Relaxed point defects in LiInO2 (R-3m)

Each is one defect in a periodic cell, named by the atoms that it adds and removes. Nearby atoms may have rearranged, and its site needn't be the most stable one. Unless it was free, the lattice is the bulk crystal's, which may come from another functional.

One O vacancy (In18Li18O35, charge +2), loosely relaxed in r2SCAN:
71
Lattice="-9.5275 0 0 -4.7638 8.2511 0 -3.1758 3.6671 -9.9757" pbc="T T T"
Li -12.703 9.166 -9.933
O -7.937 4.558 -8.669
O -9.549 7.349 -8.668
O -6.332 7.346 -8.671
O -12.704 7.394 -8.703
O -14.241 10.05 -8.701
O -11.164 10.054 -8.696
O -11.185 4.542 -8.601
O -4.697 4.547 -8.597
O -7.938 10.161 -8.591
In -12.704 5.616 -7.595
In -15.779 10.944 -7.591
In -9.623 10.949 -7.588
In -9.522 5.504 -7.51
In -6.352 5.505 -7.5
In -7.937 8.245 -7.499
In -7.936 2.746 -7.44
In -14.286 8.249 -7.444
In -11.119 8.253 -7.439
O -9.588 3.672 -6.297
O -6.286 3.674 -6.293
O -11.143 6.36 -6.296
O -7.939 6.418 -6.292
O -4.731 6.365 -6.291
O -12.704 9.168 -6.263
O -9.491 9.223 -6.292
O -6.379 9.22 -6.29
Li -9.545 1.839 -4.937
Li -6.321 1.844 -4.949
Li -7.94 4.635 -4.927
Li -10.838 4.765 -4.926
Li -5.033 4.772 -4.924
Li -12.712 7.321 -4.932
Li -9.475 7.307 -4.926
Li -6.387 7.315 -4.916
Li -7.905 9.756 -4.921
O -11.109 2.734 -3.729
O -4.768 2.744 -3.74
O -7.939 2.757 -3.702
O -12.705 5.507 -3.731
O -9.509 5.51 -3.696
O -6.363 5.514 -3.694
O -14.3 8.24 -3.68
O -11.105 8.242 -3.7
O -7.93 8.227 -3.695
In -3.175 3.664 -2.573
In -7.933 0.918 -2.493
In -4.765 0.92 -2.504
In -1.576 0.917 -2.458
In -9.521 3.657 -2.493
In -6.349 3.658 -2.504
In -11.118 6.424 -2.488
In -7.935 6.416 -2.455
In -4.754 6.42 -2.46
O -9.516 1.843 -1.274
O -6.339 1.836 -1.287
O -3.177 1.845 -1.302
O -11.124 4.575 -1.318
O -7.926 4.576 -1.285
O -4.752 4.572 -1.303
O -12.688 7.336 -1.273
O -9.523 7.348 -1.284
O -6.352 7.33 -1.261
Li -4.745 2.76 -0.062
Li -11.154 2.869 -0.087
Li -7.922 2.863 -0.078
Li -12.619 5.397 -0.084
Li -6.429 5.413 -0.065
Li -11.006 8.213 -0.075
Li -8.049 8.226 -0.064
Li -14.277 8.252 -0.032

One Li vacancy (In18Li17O36, charge -1), loosely relaxed in r2SCAN:
71
Lattice="-9.5275 0 0 -4.7638 8.2511 0 -3.1758 3.6671 -9.9757" pbc="T T T"
Li -6.275 3.675 -9.973
Li -9.489 9.249 -9.971
Li -7.938 6.415 -9.944
O -11.041 4.626 -8.65
O -7.94 4.594 -8.656
O -12.704 7.336 -8.708
O -9.521 7.328 -8.657
O -6.362 7.328 -8.656
O -14.29 10.082 -8.706
O -11.117 10.082 -8.695
O -4.838 4.624 -8.644
O -7.944 9.997 -8.64
In -12.704 5.487 -7.556
In -15.894 11.01 -7.553
In -14.292 8.247 -7.505
In -11.115 8.248 -7.498
In -12.702 11.005 -7.496
In -9.516 11.014 -7.528
In -9.517 5.508 -7.443
In -6.356 5.505 -7.441
In -7.94 8.238 -7.442
O -9.535 3.644 -6.28
O -6.352 3.649 -6.27
O -3.164 3.676 -6.309
O -11.139 6.424 -6.28
O -4.736 6.43 -6.277
O -12.707 9.166 -6.308
O -9.543 9.18 -6.275
O -6.329 9.186 -6.279
O -7.936 6.419 -6.239
Li -6.352 1.835 -4.992
Li -3.133 1.842 -4.968
Li -7.914 4.538 -4.99
Li -11.17 4.56 -5.04
Li -4.738 4.616 -4.97
Li -12.728 7.307 -5.019
Li -9.555 7.38 -4.993
Li -14.334 10.082 -5.015
Li -6.306 7.368 -4.942
O -11.139 2.73 -3.702
O -7.923 2.739 -3.709
O -4.759 2.752 -3.673
O -12.729 5.489 -3.701
O -9.53 5.501 -3.739
O -6.326 5.494 -3.7
O -14.302 8.246 -3.673
O -11.115 8.271 -3.709
O -7.932 8.277 -3.7
In -7.954 0.907 -2.455
In -9.525 3.676 -2.541
In -6.355 3.668 -2.485
In -3.172 3.669 -2.478
In -11.108 6.418 -2.54
In -7.946 6.414 -2.537
In -9.529 9.163 -2.486
In -1.569 0.905 -2.427
In -4.764 6.441 -2.43
O -6.349 1.836 -1.284
O -3.177 1.835 -1.274
O -9.523 1.921 -1.339
O -11.104 4.592 -1.326
O -7.946 4.59 -1.325
O -4.761 4.585 -1.277
O -12.627 7.296 -1.336
O -9.525 7.326 -1.323
O -6.425 7.292 -1.329
Li -6.445 0.002 -0.008
Li -11.066 2.679 -0.01
Li -7.972 2.686 -0.013
Li -9.529 5.511 -0.042
Li -3.224 5.577 -0.002

One In vacancy (In17Li18O36, charge -3), loosely relaxed in r2SCAN:
71
Lattice="-9.5275 0 0 -4.7638 8.2511 0 -3.1758 3.6671 -9.9757" pbc="T T T"
O -11.127 4.571 -8.663
O -7.946 4.565 -8.662
O -12.677 7.33 -8.677
O -9.538 7.331 -8.661
O -6.363 7.322 -8.741
O -14.277 10.101 -8.674
O -11.109 10.082 -8.671
O -4.753 4.539 -8.628
O -7.964 10.108 -8.626
In -12.708 5.5 -7.483
In -9.528 5.498 -7.484
In -6.349 5.492 -7.496
In -14.282 8.248 -7.546
In -11.12 8.25 -7.486
In -7.941 8.253 -7.492
In -15.877 10.993 -7.477
In -12.7 10.991 -7.486
In -4.77 2.738 -7.425
O -9.513 3.66 -6.308
O -6.376 3.662 -6.295
O -11.114 6.423 -6.308
O -7.926 6.421 -6.308
O -4.776 6.446 -6.343
O -9.544 9.138 -6.293
O -6.323 9.134 -6.344
O -12.71 9.159 -6.299
O -3.165 3.671 -6.23
Li -6.32 7.356 -4.959
Li -9.562 1.85 -4.945
Li -6.317 1.853 -4.919
Li -7.938 4.558 -4.936
Li -12.705 7.298 -4.948
Li -9.54 7.369 -4.931
Li -11.319 4.483 -4.791
Li -4.538 4.469 -4.752
Li -3.17 2.145 -4.729
O -10.983 2.672 -3.82
O -4.894 2.679 -3.806
O -12.706 5.661 -3.821
O -7.937 2.768 -3.682
O -9.513 5.51 -3.717
O -6.365 5.512 -3.715
O -14.307 8.243 -3.687
O -11.103 8.247 -3.68
O -7.94 8.234 -3.711
In -4.719 0.991 -2.491
In -1.626 0.992 -2.497
In -9.612 3.665 -2.503
In -6.268 3.674 -2.492
In -11.161 6.347 -2.502
In -4.72 6.347 -2.497
In -7.939 6.418 -2.48
In -12.707 9.171 -2.514
O -9.511 1.829 -1.282
O -6.366 1.828 -1.278
O -7.941 4.572 -1.315
O -9.541 7.343 -1.315
O -6.335 7.347 -1.313
O -12.703 7.356 -1.283
O -3.173 1.68 -1.177
O -10.987 4.659 -1.191
O -4.899 4.667 -1.175
Li -1.84 2.883 -0.259
Li -3.186 5.222 -0.258
Li -4.568 2.867 -0.208
Li -3.168 0.036 -0.053
Li -7.95 2.773 -0.064
Li -9.564 5.477 -0.073
Li -11.094 8.233 -0.059
Li -6.317 5.483 -0.048
Li -4.792 8.228 -0.04

One In vacancy (In17Li18O36, charge -2, atomic moments summing to 0.9 μB), loosely relaxed in r2SCAN:
71
Lattice="-9.5275 0 0 -4.7638 8.2511 0 -3.1758 3.6671 -9.9757" pbc="T T T"
O -11.126 4.573 -8.673
O -7.94 4.569 -8.662
O -12.684 7.339 -8.692
O -9.534 7.337 -8.663
O -6.363 7.324 -8.731
O -14.275 10.095 -8.687
O -11.109 10.085 -8.677
O -4.757 4.547 -8.64
O -7.962 10.102 -8.638
In -12.707 5.504 -7.492
In -9.526 5.496 -7.484
In -6.348 5.491 -7.484
In -14.284 8.251 -7.541
In -11.119 8.25 -7.487
In -7.941 8.255 -7.481
In -15.873 10.993 -7.487
In -12.702 10.995 -7.485
In -4.768 2.744 -7.432
O -9.517 3.657 -6.304
O -6.37 3.657 -6.282
O -11.117 6.423 -6.31
O -7.927 6.422 -6.297
O -4.77 6.446 -6.335
O -6.324 9.143 -6.333
O -12.709 9.161 -6.294
O -9.545 9.151 -6.284
O -3.163 3.673 -6.241
Li -6.342 1.831 -4.964
Li -7.921 4.562 -4.951
Li -12.72 7.307 -4.985
Li -6.317 7.361 -4.959
Li -14.326 10.072 -4.987
Li -9.531 7.379 -4.944
Li -3.149 2.101 -4.786
Li -11.298 4.5 -4.833
Li -4.545 4.502 -4.793
O -10.987 2.675 -3.817
O -4.858 2.699 -3.781
O -12.705 5.665 -3.822
O -7.917 2.767 -3.688
O -9.517 5.505 -3.704
O -6.365 5.498 -3.701
O -14.31 8.249 -3.685
O -7.947 8.241 -3.701
O -11.088 8.269 -3.684
In -4.718 0.972 -2.468
In -1.632 0.983 -2.493
In -9.598 3.659 -2.522
In -6.283 3.677 -2.474
In -4.722 6.349 -2.504
In -11.163 6.363 -2.525
In -7.937 6.424 -2.485
In -12.707 9.165 -2.511
O -9.515 1.837 -1.298
O -6.363 1.831 -1.289
O -7.963 4.57 -1.309
O -12.7 7.345 -1.294
O -9.557 7.317 -1.311
O -6.334 7.337 -1.312
O -3.175 1.672 -1.174
O -11.023 4.637 -1.214
O -4.896 4.661 -1.177
Li -4.586 2.846 -0.161
Li -1.826 2.847 -0.213
Li -3.207 5.259 -0.2
Li -3.152 0.027 -0.016
Li -7.964 2.77 -0.049
Li -9.537 5.5 -0.031
Li -6.32 5.511 -0.006
Li -11.105 8.22 -0.045
Li -4.798 8.225 -0.038

One interstitial O atom (In18Li18O37, charge -2), loosely relaxed in r2SCAN:
73
Lattice="-9.5275 0 0 -4.7638 8.2511 0 -3.1758 3.6671 -9.9757" pbc="T T T"
Li -11.185 6.421 -9.879
Li -7.913 6.463 -9.89
Li -14.341 11.835 -9.868
O -7.971 4.572 -8.667
O -4.743 4.559 -8.677
O -12.666 7.288 -8.696
O -9.538 7.301 -8.659
O -6.388 7.309 -8.739
O -14.308 10.125 -8.692
O -11.107 10.077 -8.702
O -7.941 10.096 -8.665
O -11.11 4.575 -8.589
In -6.35 5.469 -7.55
In -14.284 8.247 -7.629
In -11.114 8.248 -7.508
In -7.954 8.254 -7.522
In -12.698 10.989 -7.51
In -9.53 10.991 -7.491
In -11.12 2.74 -7.403
In -12.706 5.489 -7.416
In -9.521 5.494 -7.394
O -4.797 6.446 -6.385
O -6.327 9.111 -6.374
O -12.703 9.158 -6.354
O -9.494 3.638 -6.255
O -6.349 3.637 -6.319
O -11.119 6.446 -6.255
O -7.889 6.427 -6.34
O -9.547 9.173 -6.309
O -3.207 3.645 -6.249
Li -6.31 7.31 -5.436
Li -3.437 1.797 -4.861
Li -7.761 4.392 -4.9
Li -4.909 4.383 -4.875
Li -11.124 4.596 -4.88
Li -12.619 7.596 -4.906
Li -9.623 7.593 -4.876
Li -14.038 10.014 -4.917
Li -6.331 1.851 -4.789
O -6.342 5.017 -3.762
O -13.867 8.491 -3.754
O -11.127 2.783 -3.689
O -12.681 5.48 -3.686
O -9.566 5.487 -3.705
O -6.354 7.344 -3.733
O -8.37 8.502 -3.739
O -7.921 2.742 -3.611
O -4.779 2.743 -3.59
O -11.116 8.274 -3.602
In -7.897 6.45 -2.72
In -4.813 6.453 -2.702
In -6.352 9.116 -2.697
In -9.522 3.666 -2.482
In -11.118 6.429 -2.47
In -3.181 3.668 -2.444
In -7.906 0.94 -2.306
In -4.798 0.936 -2.279
In -6.354 3.639 -2.302
O -9.574 1.847 -1.254
O -11.1 4.593 -1.285
O -7.971 4.649 -1.27
O -9.494 7.277 -1.258
O -3.11 1.835 -1.245
O -4.736 4.647 -1.249
O -12.718 7.294 -1.245
O -6.34 7.341 -1.17
O -6.359 1.845 -1.1
Li -1.565 2.589 -0.107
Li -9.397 5.57 -0.139
Li -3.317 5.6 -0.094
Li -6.371 5.675 -0.107
Li -7.798 8.14 -0.106
Li -4.9 8.17 -0.065

One interstitial O atom (In18Li18O37, charge -1, atomic moments summing to 0.9 μB), loosely relaxed in r2SCAN:
73
Lattice="-9.5275 0 0 -4.7638 8.2511 0 -3.1758 3.6671 -9.9757" pbc="T T T"
Li -11.124 6.492 -9.958
Li -7.996 11.801 -9.968
Li -7.974 6.466 -9.928
Li -11.119 11.708 -9.906
Li -14.296 11.812 -9.885
O -4.775 4.508 -8.702
O -11.123 4.574 -8.682
O -7.976 4.563 -8.679
O -12.729 7.32 -8.736
O -9.528 7.334 -8.683
O -6.369 7.332 -8.722
O -14.311 10.108 -8.689
O -11.121 10.098 -8.667
O -7.969 10.093 -8.678
In -12.733 5.475 -7.554
In -6.353 5.464 -7.58
In -11.123 2.766 -7.462
In -9.542 5.522 -7.458
In -11.139 8.249 -7.519
In -14.311 8.254 -7.528
In -7.933 8.256 -7.487
In -7.971 2.758 -7.447
In -9.539 10.973 -7.418
O -4.784 6.399 -6.36
O -12.713 9.179 -6.368
O -6.362 9.209 -6.358
O -9.545 3.731 -6.283
O -6.363 3.681 -6.281
O -3.193 3.682 -6.279
O -11.172 6.427 -6.327
O -7.897 6.413 -6.33
O -9.54 9.122 -6.282
Li -6.394 6.84 -5.127
Li -12.653 6.945 -5.106
Li -4.819 4.36 -4.959
Li -11.132 4.484 -4.963
Li -7.959 4.455 -4.964
Li -9.566 7.595 -4.87
Li -14.411 9.422 -4.903
Li -11.313 9.916 -4.863
Li -7.796 9.892 -4.865
O -13.362 8.119 -3.891
O -5.864 8.065 -3.898
O -6.412 5.427 -3.734
O -12.667 5.46 -3.728
O -9.554 5.508 -3.698
O -11.172 2.754 -3.632
O -7.905 2.775 -3.621
O -4.792 2.806 -3.596
O -10.957 8.331 -3.571
O -8.195 8.341 -3.575
In -4.784 6.544 -2.682
In -7.958 6.468 -2.55
In -9.536 3.679 -2.53
In -3.213 3.742 -2.467
In -11.127 6.471 -2.508
In -6.361 3.739 -2.435
In -7.869 0.981 -2.343
In -4.798 0.994 -2.301
In -1.701 0.976 -2.337
O -9.55 1.844 -1.294
O -11.109 4.62 -1.297
O -7.981 4.64 -1.285
O -4.779 4.741 -1.312
O -6.364 1.943 -1.15
O -3.209 1.954 -1.172
O -12.72 7.336 -1.241
O -9.533 7.321 -1.197
O -6.375 7.331 -1.247
Li -9.525 5.551 -0.072
Li -6.287 5.625 -0.058
Li -3.291 5.626 -0.065
Li -11.155 2.933 -0.034

One interstitial Li atom (In18Li19O36, charge +1), loosely relaxed in r2SCAN:
73
Lattice="-9.5275 0 0 -4.7638 8.2511 0 -3.1758 3.6671 -9.9757" pbc="T T T"
Li -7.955 6.411 -9.959
Li -12.865 9.066 -9.963
Li -15.883 9.182 -9.974
Li -6.333 3.843 -9.917
Li -9.366 9.088 -9.911
O -11.117 4.579 -8.678
O -7.928 4.596 -8.689
O -4.769 4.593 -8.663
O -12.721 7.316 -8.713
O -9.508 7.334 -8.686
O -6.353 7.33 -8.67
O -14.313 10.069 -8.712
O -11.093 10.093 -8.722
O -7.932 10.067 -8.658
In -11.124 8.256 -7.573
In -12.699 10.987 -7.577
In -12.701 5.502 -7.487
In -9.532 5.495 -7.496
In -6.343 5.501 -7.462
In -14.286 8.247 -7.52
In -7.932 8.251 -7.456
In -15.872 10.999 -7.488
In -9.529 11 -7.493
O -9.502 3.647 -6.293
O -6.368 3.645 -6.282
O -3.171 3.666 -6.279
O -11.118 6.445 -6.291
O -7.945 6.408 -6.334
O -4.75 6.436 -6.26
O -12.694 9.172 -6.336
O -9.553 9.161 -6.281
O -6.324 9.164 -6.26
Li -7.94 4.075 -5.094
Li -9.962 7.581 -5.084
Li -3.174 1.921 -4.992
Li -4.695 4.548 -4.994
Li -11.171 4.553 -4.992
Li -12.702 7.326 -5.005
Li -5.939 7.556 -5.042
Li -14.3 10.078 -5.012
Li -11.115 10.082 -5.019
Li -7.959 6.402 -4.547
O -7.942 2.733 -3.709
O -11.128 2.752 -3.701
O -4.76 2.752 -3.697
O -12.706 5.492 -3.699
O -14.279 8.258 -3.708
O -11.133 8.259 -3.708
O -9.449 5.55 -3.62
O -6.443 5.559 -3.618
O -7.942 8.139 -3.615
In -7.94 0.917 -2.483
In -9.524 3.67 -2.505
In -6.355 3.673 -2.498
In -3.181 3.669 -2.47
In -11.115 6.422 -2.498
In -4.768 6.419 -2.493
In -9.528 9.164 -2.496
In -6.356 9.161 -2.499
In -7.937 6.422 -2.124
O -9.535 1.839 -1.314
O -6.35 1.838 -1.308
O -3.172 1.826 -1.294
O -11.108 4.589 -1.298
O -4.771 4.593 -1.29
O -12.705 7.332 -1.309
O -7.943 4.508 -1.226
O -9.598 7.374 -1.223
O -6.28 7.379 -1.218
Li -11.096 2.734 -0.009
Li -7.943 2.754 -0.034
Li -11.116 8.245 -0.03
Li -4.779 8.244 -0.011

One interstitial In atom (In19Li18O36, charge +3), loosely relaxed in r2SCAN:
73
Lattice="-9.5275 0 0 -4.7638 8.2511 0 -3.1758 3.6671 -9.9757" pbc="T T T"
Li -7.992 6.395 -9.942
Li -13.296 8.819 -9.9
Li -6.351 4.402 -9.806
Li -8.902 8.806 -9.807
O -12.758 7.313 -8.766
O -14.334 10.043 -8.766
O -11.085 10.097 -8.79
O -11.125 4.574 -8.71
O -7.905 4.649 -8.672
O -4.796 4.615 -8.668
O -9.451 7.328 -8.67
O -7.927 10.039 -8.668
O -6.393 7.308 -8.595
In -11.137 8.229 -7.653
In -12.731 10.988 -7.657
In -4.741 2.763 -7.508
In -12.707 5.501 -7.509
In -9.551 5.483 -7.509
In -14.294 8.248 -7.51
In -15.88 10.995 -7.506
In -6.327 5.507 -7.364
In -7.918 8.268 -7.365
O -9.497 3.629 -6.35
O -12.664 9.187 -6.427
O -6.392 3.594 -6.35
O -3.17 3.672 -6.307
O -11.13 6.457 -6.349
O -4.725 6.453 -6.251
O -9.605 9.169 -6.347
O -6.299 9.182 -6.25
O -7.971 6.399 -6.231
Li -7.939 3.838 -5.216
Li -10.155 7.691 -5.209
Li -5.752 7.676 -5.117
Li -11.058 10.108 -5.076
Li -9.632 1.895 -5.018
Li -3.151 1.938 -4.957
Li -11.172 4.571 -4.986
Li -4.642 4.569 -4.959
Li -12.693 7.245 -5.021
In -7.963 6.398 -4.144
O -9.685 5.412 -3.762
O -6.22 5.425 -3.764
O -7.941 8.396 -3.763
O -11.121 2.745 -3.726
O -7.944 2.744 -3.716
O -4.757 2.75 -3.723
O -12.706 5.494 -3.725
O -11.124 8.247 -3.718
O -14.272 8.26 -3.704
In -4.775 0.932 -2.519
In -1.577 0.933 -2.52
In -9.539 3.648 -2.523
In -6.34 3.649 -2.521
In -3.178 3.664 -2.517
In -11.139 6.417 -2.518
In -4.74 6.416 -2.519
In -12.7 9.169 -2.524
O -9.521 1.836 -1.317
O -6.357 1.832 -1.316
O -3.17 1.839 -1.325
O -7.939 4.435 -1.277
O -11.133 4.572 -1.337
O -4.754 4.585 -1.321
O -12.7 7.339 -1.316
O -9.658 7.41 -1.274
O -6.195 7.423 -1.278
In -7.916 6.432 -0.902
Li -9.471 0.022 -0.05
Li -7.967 2.639 -0.085
Li -11.227 8.274 -0.078
Li -11.02 2.691 -0.027
Li -12.715 5.594 -0.019

One interstitial In atom (In19Li18O36, charge +1), loosely relaxed in r2SCAN:
73
Lattice="-9.5275 0 0 -4.7638 8.2511 0 -3.1758 3.6671 -9.9757" pbc="T T T"
Li -7.965 6.401 -9.916
Li -13.221 8.853 -9.918
Li -6.346 4.314 -9.812
Li -8.967 8.846 -9.809
O -11.084 10.099 -8.923
O -12.775 7.304 -8.764
O -14.348 10.03 -8.766
O -11.11 4.583 -8.704
O -4.805 4.641 -8.644
O -7.893 4.689 -8.631
O -9.413 7.319 -8.629
O -7.91 10.015 -8.64
O -6.401 7.302 -8.549
In -11.134 8.246 -7.713
In -12.716 10.986 -7.719
In -9.515 11.008 -7.576
In -12.702 5.504 -7.511
In -14.285 8.252 -7.506
In -15.871 10.996 -7.51
In -9.534 5.494 -7.442
In -6.334 5.514 -7.303
In -7.915 8.256 -7.3
O -12.643 9.203 -6.477
O -9.478 3.609 -6.378
O -6.387 3.564 -6.385
O -11.14 6.487 -6.378
O -9.632 9.187 -6.384
O -3.174 3.666 -6.314
O -4.7 6.467 -6.255
O -6.273 9.194 -6.253
O -7.96 6.404 -6.096
Li -7.936 3.927 -5.209
Li -10.085 7.66 -5.204
Li -5.831 7.627 -5.102
Li -11.061 10.112 -5.088
Li -9.621 1.893 -5.001
Li -12.686 7.217 -5
Li -3.167 1.974 -4.927
Li -11.224 4.522 -4.934
Li -4.637 4.527 -4.928
O -9.802 5.343 -3.876
O -6.1 5.346 -3.893
In -7.959 6.405 -3.886
O -7.953 8.547 -3.894
O -7.95 2.739 -3.756
O -11.131 8.246 -3.757
O -11.126 2.751 -3.703
O -4.762 2.752 -3.698
O -12.706 5.493 -3.702
O -14.275 8.262 -3.745
In -12.705 9.167 -2.562
In -9.522 3.678 -2.518
In -6.362 3.678 -2.517
In -3.182 3.665 -2.49
In -11.102 6.418 -2.514
In -4.782 6.415 -2.522
In -9.526 9.156 -2.517
In -6.365 9.154 -2.525
O -9.524 1.83 -1.345
O -6.367 1.828 -1.346
O -3.17 1.847 -1.284
O -11.143 4.568 -1.297
O -4.751 4.584 -1.283
O -12.706 7.341 -1.343
In -7.926 6.425 -1.157
O -6.086 7.491 -1.163
O -7.939 4.285 -1.143
O -9.783 7.488 -1.144
Li -6.496 0.049 -0.117
Li -9.431 0.056 -0.104
Li -7.964 2.603 -0.117
Li -11.05 2.694 -0.039
Li -12.715 5.576 -0.034

One interstitial In atom (In19Li18O36, charge +2, atomic moments summing to 0.8 μB), loosely relaxed in r2SCAN:
73
Lattice="-9.5275 0 0 -4.7638 8.2511 0 -3.1758 3.6671 -9.9757" pbc="T T T"
Li -7.966 6.4 -9.917
Li -13.255 8.839 -9.907
Li -6.349 4.348 -9.805
Li -8.937 8.826 -9.803
O -11.085 10.098 -8.876
O -12.766 7.307 -8.766
O -14.342 10.036 -8.767
O -11.114 4.58 -8.703
O -4.801 4.631 -8.655
O -7.916 10.022 -8.653
O -7.899 4.673 -8.645
O -9.428 7.321 -8.644
O -6.399 7.304 -8.567
In -11.135 8.242 -7.691
In -12.72 10.985 -7.694
In -9.51 11.009 -7.553
In -12.704 5.502 -7.51
In -9.542 5.49 -7.467
In -14.289 8.25 -7.509
In -15.877 10.995 -7.51
In -6.331 5.514 -7.327
In -7.915 8.259 -7.325
O -12.651 9.197 -6.456
O -9.486 3.616 -6.365
O -6.387 3.577 -6.371
O -11.137 6.476 -6.364
O -9.621 9.18 -6.369
O -3.174 3.667 -6.314
O -4.71 6.462 -6.252
O -6.283 9.189 -6.251
O -7.964 6.402 -6.142
Li -7.938 3.896 -5.215
Li -10.118 7.677 -5.211
Li -5.793 7.65 -5.114
Li -11.074 10.107 -5.095
Li -9.617 1.895 -5.016
Li -11.196 4.536 -4.956
Li -12.687 7.219 -5.014
Li -3.163 1.954 -4.943
Li -4.653 4.54 -4.943
In -7.96 6.407 -3.993
O -9.747 5.373 -3.819
O -6.154 5.379 -3.834
O -7.948 8.485 -3.834
O -7.948 2.743 -3.74
O -11.126 2.753 -3.716
O -4.757 2.754 -3.712
O -12.706 5.492 -3.714
O -11.126 8.246 -3.739
O -14.275 8.261 -3.726
In -4.772 0.925 -2.517
In -9.533 3.656 -2.52
In -6.349 3.657 -2.518
In -3.181 3.664 -2.498
In -11.125 6.419 -2.516
In -4.757 6.416 -2.521
In -12.702 9.168 -2.548
In -6.351 9.176 -2.524
O -9.521 1.83 -1.329
O -6.365 1.827 -1.33
O -3.17 1.842 -1.301
O -11.137 4.571 -1.315
O -4.755 4.586 -1.301
O -12.704 7.343 -1.328
O -7.939 4.348 -1.204
O -9.727 7.454 -1.205
O -6.137 7.462 -1.22
In -7.923 6.426 -1.049
Li -9.452 0.044 -0.085
Li -6.476 0.039 -0.1
Li -7.964 2.623 -0.1
Li -11.04 2.69 -0.027
Li -12.715 5.589 -0.023

O in place of one Li atom (In18Li17O37, charge +1), loosely relaxed in r2SCAN:
72
Lattice="-9.5275 0 0 -4.7638 8.2511 0 -3.1758 3.6671 -9.9757" pbc="T T T"
Li -7.932 6.431 -9.965
Li -9.724 8.922 -9.957
Li -6.472 3.828 -9.904
Li -4.746 6.324 -9.943
O -8.191 10.222 -8.944
O -7.978 4.626 -8.662
O -11.099 4.657 -8.659
O -12.764 7.364 -8.689
O -9.55 7.397 -8.663
O -14.372 10.116 -8.715
O -11.195 10.103 -8.659
O -4.941 4.701 -8.568
O -6.431 7.409 -8.649
In -11.143 2.833 -7.546
In -8.006 2.782 -7.5
In -4.894 2.839 -7.455
In -12.766 5.529 -7.535
In -9.561 5.541 -7.473
In -14.351 8.292 -7.477
In -11.18 8.285 -7.472
In -6.431 5.568 -7.375
In -7.991 8.232 -7.431
O -3.214 3.681 -6.364
O -6.471 9.287 -6.393
O -9.569 3.691 -6.276
O -11.164 6.46 -6.291
O -12.777 9.209 -6.283
O -9.527 9.232 -6.347
O -6.447 3.695 -6.219
O -8.011 6.451 -6.221
O -4.795 6.493 -6.229
Li -6.396 1.856 -4.969
Li -3.125 1.941 -5.032
Li -9.477 1.952 -5.001
Li -8.031 4.478 -5.024
Li -11.13 4.575 -5.018
Li -4.683 4.639 -4.956
Li -12.707 7.292 -5.027
Li -9.589 7.324 -5.041
Li -6.241 7.29 -4.863
O -12.644 5.451 -3.751
O -9.47 5.457 -3.762
O -11.019 8.27 -3.754
O -11.07 2.738 -3.723
O -7.889 2.741 -3.708
O -4.695 2.738 -3.7
O -6.255 5.553 -3.606
O -14.268 8.195 -3.59
O -7.779 8.21 -3.603
In -11.006 6.401 -2.603
In -7.92 6.365 -2.569
In -1.501 0.949 -2.455
In -6.288 3.649 -2.507
In -3.109 3.641 -2.499
In -9.473 3.664 -2.505
In -12.636 9.148 -2.484
In -9.456 9.157 -2.509
In -4.617 6.371 -2.441
O -12.472 7.275 -1.409
O -6.29 1.823 -1.303
O -3.098 1.807 -1.276
O -9.461 1.894 -1.335
O -11.052 4.589 -1.324
O -7.872 4.612 -1.325
O -4.687 4.552 -1.297
O -9.394 7.312 -1.345
O -6.195 7.246 -0.963
Li -12.453 5.428 -0.082
Li -8.027 2.564 -0.011
Li -9.514 5.509 -0.027
O -5.091 7.566 -0.033
Li -11.209 8.255 -0.041

O in place of one Li atom (In18Li17O37, charge +3), loosely relaxed in r2SCAN:
72
Lattice="-9.5275 0 0 -4.7638 8.2511 0 -3.1758 3.6671 -9.9757" pbc="T T T"
Li -7.954 6.424 -9.957
O -8.327 11.318 -9.95
Li -6.593 3.811 -9.933
O -8.146 10.299 -9.047
O -11.078 4.628 -8.664
O -7.953 4.626 -8.662
O -12.736 7.34 -8.711
O -9.498 7.394 -8.659
O -14.359 10.107 -8.711
O -11.149 10.118 -8.67
O -4.879 4.616 -8.62
O -6.412 7.403 -8.647
In -11.088 2.83 -7.493
In -7.991 2.764 -7.502
In -12.714 5.516 -7.532
In -9.552 5.532 -7.472
In -14.306 8.277 -7.484
In -11.154 8.258 -7.509
In -4.897 2.8 -7.388
In -6.397 5.54 -7.427
In -7.972 8.185 -7.368
O -3.212 3.648 -6.388
O -6.438 9.259 -6.374
O -9.527 3.685 -6.271
O -4.778 6.436 -6.283
O -11.139 6.454 -6.293
O -12.73 9.188 -6.293
O -9.522 9.2 -6.331
O -6.431 3.695 -6.231
O -7.965 6.391 -6.21
Li -6.492 1.831 -4.967
Li -3.117 1.934 -5.016
Li -9.466 1.962 -4.999
Li -8.003 4.512 -5.046
Li -11.087 4.599 -4.972
Li -4.692 4.608 -4.989
Li -12.62 7.328 -5.028
Li -9.683 7.281 -5.016
Li -6.303 7.289 -4.899
O -11.104 2.77 -3.756
O -12.658 5.452 -3.758
O -9.546 5.477 -3.763
O -7.922 2.736 -3.718
O -4.728 2.745 -3.699
O -11.101 8.239 -3.713
O -6.307 5.553 -3.633
O -14.315 8.206 -3.608
O -7.825 8.222 -3.624
In -7.982 6.368 -2.611
In -4.648 6.351 -2.553
In -7.937 0.913 -2.47
In -1.546 0.994 -2.515
In -6.332 3.645 -2.525
In -3.144 3.636 -2.504
In -9.5 3.67 -2.528
In -11.065 6.404 -2.532
In -9.5 9.166 -2.511
O -12.613 7.282 -1.354
O -6.337 1.823 -1.304
O -3.131 1.8 -1.289
O -9.52 1.9 -1.338
O -11.088 4.583 -1.324
O -7.899 4.634 -1.342
O -4.735 4.58 -1.31
O -9.433 7.321 -1.336
O -6.077 7.273 -0.908
Li -12.453 5.363 -0.055
Li -9.485 5.502 -0.051
Li -6.493 0.036 -0.017
Li -8.054 2.555 -0.027
Li -11.036 2.725 -0.021
Li -6.476 5.166 -0.042
